Relaxed structures: SnSb4Se7

One point defect at a time was put into SnSb4Se7: Se vacancy (site 7 of 7); He interstitial. The perfect cell has 48 atoms. Its lattice was held, and the atoms relaxed.

SnSb4Se7 (P21/m), relaxed in r2SCAN+rVV10:
{"group": "P2_1/m", "cell": {"a": 11.601, "b": 4.021, "c": 14.801, "beta": 104.43}, "sites": [["Sb", "2e", 0.1547, 0.25, 0.538], ["Sb", "2e", 0.1657, 0.25, 0.9751], ["Sb", "2e", 0.4239, 0.75, 0.8781], ["Sb", "2e", 0.4478, 0.25, 0.3829], ["Se", "2e", 0.0177, 0.75, 0.6144], ["Se", "2e", 0.0237, 0.75, 0.8937], ["Se", "2e", 0.2513, 0.25, 0.8239], ["Se", "2e", 0.2696, 0.75, 0.4599], ["Se", "2e", 0.2726, 0.25, 0.2357], ["Se", "2e", 0.386, 0.75, 0.0438], ["Se", "2e", 0.4421, 0.25, 0.6794], ["Sn", "2e", 0.1231, 0.75, 0.2808]]}

SnSb4Se7 (P21/m), relaxed in rVV10:
{"group": "P2_1/m", "cell": {"a": 11.502, "b": 4.113, "c": 15.248, "beta": 104.41}, "sites": [["Sb", "2e", 0.1569, 0.25, 0.5347], ["Sb", "2e", 0.1646, 0.25, 0.979], ["Sb", "2e", 0.4192, 0.75, 0.8781], ["Sb", "2e", 0.4521, 0.25, 0.3791], ["Se", "2e", 0.0187, 0.75, 0.8942], ["Se", "2e", 0.0261, 0.75, 0.617], ["Se", "2e", 0.2455, 0.25, 0.8234], ["Se", "2e", 0.2739, 0.25, 0.2315], ["Se", "2e", 0.2762, 0.75, 0.4568], ["Se", "2e", 0.3807, 0.75, 0.0433], ["Se", "2e", 0.4311, 0.25, 0.6813], ["Sn", "2e", 0.1209, 0.75, 0.279]]}

A neutral Se vacancy (site 7 of 7) in SnSb4Se7 (P21/m), 48-atom cell, relaxed in r2SCAN+rVV10:
47
Lattice="0 -8.0419 0 11.601 0 0.0265 -3.7221 4.021 14.3251" pbc="T T T"
Sb 9.656 -1.137 0.368
Sb 9.295 -5.18 0.452
Se 4.276 -4.94 0.618
Se 4.35 -0.933 0.661
Se 10.945 -7.098 1.508
Sb 5.982 -2.76 1.598
Sb 6.904 -6.575 1.708
Se 10.646 -3.166 1.734
Se 8.01 -0.817 2.48
Se 2.296 -7.07 3.365
Se 2.302 -3.041 3.363
Sn 0.441 -5.062 4.008
Sn 0.36 -1.038 4.031
Se 5.346 -5.039 4.535
Se 5.311 -1.033 4.541
Sb 3.835 0.992 5.439
Sb 3.833 -3.04 5.456
Se 9.98 0.975 5.526
Se 9.983 -3.028 5.554
Se 1.436 -5.043 6.583
Se 1.441 -1.029 6.589
Sb 8.168 -1.027 6.603
Sb 8.05 -5.04 6.696
Sb -0.198 -3.034 7.725
Sb -0.158 0.986 7.677
Se 6.47 -3.03 7.752
Se 6.477 0.984 7.75
Se -2.067 -5.044 8.818
Sb 4.12 -5.039 8.832
Se -2.058 -1.022 8.792
Sb 4.105 -1.013 8.838
Se 2.607 -3.033 9.731
Se 2.598 0.998 9.736
Sn 7.504 -3.037 10.328
Sn 7.494 0.991 10.316
Se 5.6 -1.009 10.941
Se 5.599 2.997 10.951
Se -0.215 1.028 11.795
Se -0.207 -3.048 11.882
Sb 1.555 3.057 12.52
Sb 1.62 -1.022 12.573
Se -3.062 -0.988 12.824
Se -3.119 2.984 12.874
Se 3.555 -3.026 13.515
Se 3.573 0.954 13.718
Sb -1.615 0.938 14.022
Sb -1.948 -3.005 14.067

A neutral Se vacancy (site 7 of 7) in SnSb4Se7 (P21/m), 48-atom cell, relaxed in rVV10:
47
Lattice="0 -8.2253 0 11.5015 0 -0.0282 -3.7588 4.1126 14.7778" pbc="T T T"
Sb 9.585 -1.113 0.31
Sb 9.146 -5.257 0.469
Se 4.199 -5.079 0.63
Se 4.254 -0.935 0.659
Se 10.858 -7.221 1.545
Sb 6.699 -6.75 1.71
Se 10.704 -3.153 1.675
Sb 5.993 -2.749 1.653
Se 7.959 -0.849 2.539
Se 2.307 -7.245 3.365
Se 2.306 -3.134 3.385
Sn 0.399 -5.201 4.097
Sn 0.336 -1.089 4.096
Se 5.458 -5.178 4.59
Se 5.39 -1.092 4.636
Sb 3.852 -3.146 5.535
Sb 3.858 1 5.497
Se 9.79 -3.115 5.614
Se 9.782 0.988 5.607
Se 1.503 -5.186 6.718
Se 1.513 -1.07 6.722
Sb 8.014 -1.071 6.833
Sb 7.967 -5.179 6.878
Sb -0.162 -3.118 7.88
Sb -0.147 0.99 7.863
Se 6.3 -3.119 7.999
Se 6.305 0.993 7.989
Se -1.973 -5.178 9.12
Sb 3.98 -5.17 9.144
Se -1.974 -1.068 9.102
Sb 3.975 -1.052 9.141
Se 2.409 -3.117 10.046
Se 2.399 1.004 10.058
Sn 7.406 -3.108 10.626
Sn 7.408 1.005 10.607
Se 5.474 -1.04 11.311
Se 5.477 3.055 11.32
Se -0.324 -3.094 12.211
Se -0.346 1.053 12.192
Sb 1.426 3.115 12.895
Sb 1.491 -1.021 12.965
Se -3.208 -0.991 13.261
Se -3.187 3.09 13.281
Se 3.546 -3.069 13.936
Se 3.508 1.021 14.123
Sb -1.978 -3.007 14.526
Sb -1.784 1.001 14.531

A neutral He interstitial in SnSb4Se7 (P21/m), 48-atom cell, relaxed in r2SCAN+rVV10:
49
Lattice="0 -8.0419 0 11.601 0 0.0265 -3.7221 4.021 14.3251" pbc="T T T"
Sb 9.552 -5.05 0.457
Sb 9.552 -0.981 0.457
Se 4.315 -5.026 0.655
Se 4.315 -1.006 0.655
Se 10.932 -7.037 1.597
Se 10.929 -3.016 1.571
Sb 6.187 -7.037 1.784
Sb 6.194 -3.016 1.795
Se 8.003 -5.028 2.596
Se 8.003 -1.004 2.596
Se 2.292 -7.037 3.382
Se 2.295 -3.016 3.38
Sn 0.388 -5.023 4.02
Sn 0.388 -1.008 4.02
Se 5.27 -5.026 4.616
Se 5.27 -1.005 4.616
Sb 3.757 -3.016 5.504
Se 9.981 -3.016 5.53
Sb 3.763 1.005 5.498
Se 9.983 1.005 5.534
Se 1.424 -5.026 6.591
Sb 8.097 -5.021 6.601
Se 1.424 -1.005 6.591
Sb 8.097 -1.01 6.601
Sb -0.17 -3.016 7.685
Se 6.484 -3.016 7.72
Sb -0.228 1.005 7.719
Se 6.467 1.005 7.703
Se -2.081 -5.03 8.772
Sb 4.101 -5.024 8.824
Se -2.081 -1.001 8.772
Sb 4.101 -1.008 8.824
Se 2.597 -3.016 9.731
Se 2.615 1.005 9.744
Sn 7.53 1.005 10.233
Sn 7.492 -3.016 10.297
Se 5.607 -1.017 10.91
Se 5.607 3.027 10.91
Se -0.133 -3.016 11.824
Se -0.144 1.005 11.825
Sb 1.657 -0.997 12.608
Sb 1.657 3.008 12.608
Se -3.049 -1.025 12.802
Se -3.049 3.035 12.802
He 6.395 1.005 12.853
Se 3.566 -3.016 13.754
Se 3.547 1.005 13.762
Sb -1.703 -3.016 13.971
Sb -1.744 1.005 13.972

A neutral He interstitial in SnSb4Se7 (P21/m), 48-atom cell, relaxed in rVV10:
49
Lattice="0 -8.2253 0 11.5015 0 -0.0282 -3.7588 4.1126 14.7778" pbc="T T T"
Sb 9.492 -5.166 0.367
Sb 9.492 -1.003 0.367
Se 4.221 -5.138 0.644
Se 4.221 -1.03 0.644
Se 10.89 -7.197 1.575
Se 10.892 -3.084 1.556
Sb 6.179 -7.197 1.803
Sb 6.165 -3.084 1.822
Se 7.983 -5.141 2.634
Se 7.983 -1.028 2.634
Se 2.288 -7.197 3.412
Se 2.291 -3.084 3.413
Sn 0.346 -5.137 4.113
Sn 0.346 -1.032 4.113
Se 5.335 -5.143 4.707
Se 5.335 -1.026 4.707
Sb 3.764 -3.084 5.601
Se 9.78 -3.084 5.611
Sb 3.764 1.028 5.593
Se 9.785 1.028 5.618
Se 1.464 -5.139 6.737
Se 1.464 -1.03 6.737
Sb 7.959 -5.136 6.82
Sb 7.959 -1.033 6.82
Sb -0.175 -3.084 7.873
Sb -0.218 1.028 7.901
Se 6.307 -3.084 7.975
Se 6.291 1.028 7.962
Se -2.016 -5.146 9.094
Sb 3.967 -5.137 9.129
Se -2.016 -1.023 9.094
Sb 3.967 -1.032 9.129
Se 2.399 -3.084 10.041
Se 2.42 1.028 10.054
Sn 7.435 1.028 10.537
Sn 7.407 -3.084 10.604
Se 5.48 -1.045 11.279
Se 5.48 3.102 11.279
Se -0.25 -3.084 12.176
Se -0.263 1.028 12.168
Sb 1.532 -1.016 12.979
Sb 1.532 3.072 12.979
Se -3.141 -1.055 13.216
He 6.262 1.028 13.204
Se -3.141 3.111 13.216
Se 3.53 -3.084 14.155
Se 3.487 1.028 14.176
Sb -1.782 -3.084 14.455
Sb -1.821 1.028 14.453
